Relaxed crystal structures

Zr4NbC5 (I4/mmm), relaxed in r2SCAN:
{"group": "I4/mmm", "cell": {"a": 3.3, "c": 23.276}, "sites": [["Zr", "4e", 0, 0, 0.1995], ["Zr", "4e", 0, 0, 0.4015], ["Nb", "2a", 0, 0, 0], ["C", "2b", 0, 0, 0.5], ["C", "4e", 0, 0, 0.0963], ["C", "4e", 0, 0, 0.3007]]}

Zr4NbC5 (C2/m), relaxed in r2SCAN:
{"group": "C2/m", "cell": {"a": 10.937, "b": 3.294, "c": 8.075, "beta": 119.56}, "sites": [["Nb", "2a", 0, 0, 0], ["Zr", "4i", 0.8003, 0, 0.1982], ["Zr", "4i", 0.6004, 0, 0.3993], ["C", "2c", 0, 0, 0.5], ["C", "4i", 0.1961, 0, 0.2926], ["C", "4i", 0.4038, 0, 0.0963]]}

ZrNbTe4 (C2/m), relaxed in r2SCAN:
{"group": "C2/m", "cell": {"a": 15.553, "b": 3.854, "c": 6.693, "beta": 115.2}, "sites": [["Zr", "2a", 0, 0, 0], ["Nb", "2d", 0, 0.5, 0.5], ["Te", "4i", 0.1265, 0, 0.7856], ["Te", "4i", 0.3715, 0, 0.6991]]}

ZrNb2C2 (Immm), relaxed in r2SCAN:
{"group": "Immm", "cell": {"a": 3.249, "b": 4.37, "c": 9.975}, "sites": [["Zr", "2a", 0, 0, 0], ["Nb", "4i", 0, 0, 0.3136], ["C", "4j", 0.5, 0, 0.1678]]}

ZrNb2C2 (R-3m), relaxed in r2SCAN:
{"group": "R-3m", "cell": {"a": 3.211, "c": 23.043}, "sites": [["Zr", "3a", 0, 0, 0], ["Nb", "6c", 0, 0, 0.2206], ["C", "6c", 0, 0, 0.3962]]}

ZrNb2C2 (R3m), relaxed in r2SCAN:
{"group": "R3m", "cell": {"a": 3.22, "c": 22.988}, "sites": [["Nb", "3a", 0, 0, 0], ["Zr", "3a", 0, 0, 0.2207], ["Nb", "3a", 0, 0, 0.7733], ["C", "3a", 0, 0, 0.3909], ["C", "3a", 0, 0, 0.6101]]}

ZrNbSi (Pnma), relaxed in r2SCAN:
{"group": "Pnma", "cell": {"a": 7.007, "b": 3.639, "c": 8.498}, "sites": [["Zr", "4c", 0.0461, 0.25, 0.1667], ["Nb", "4c", 0.1305, 0.25, 0.5589], ["Si", "4c", 0.2516, 0.25, 0.8605]]}
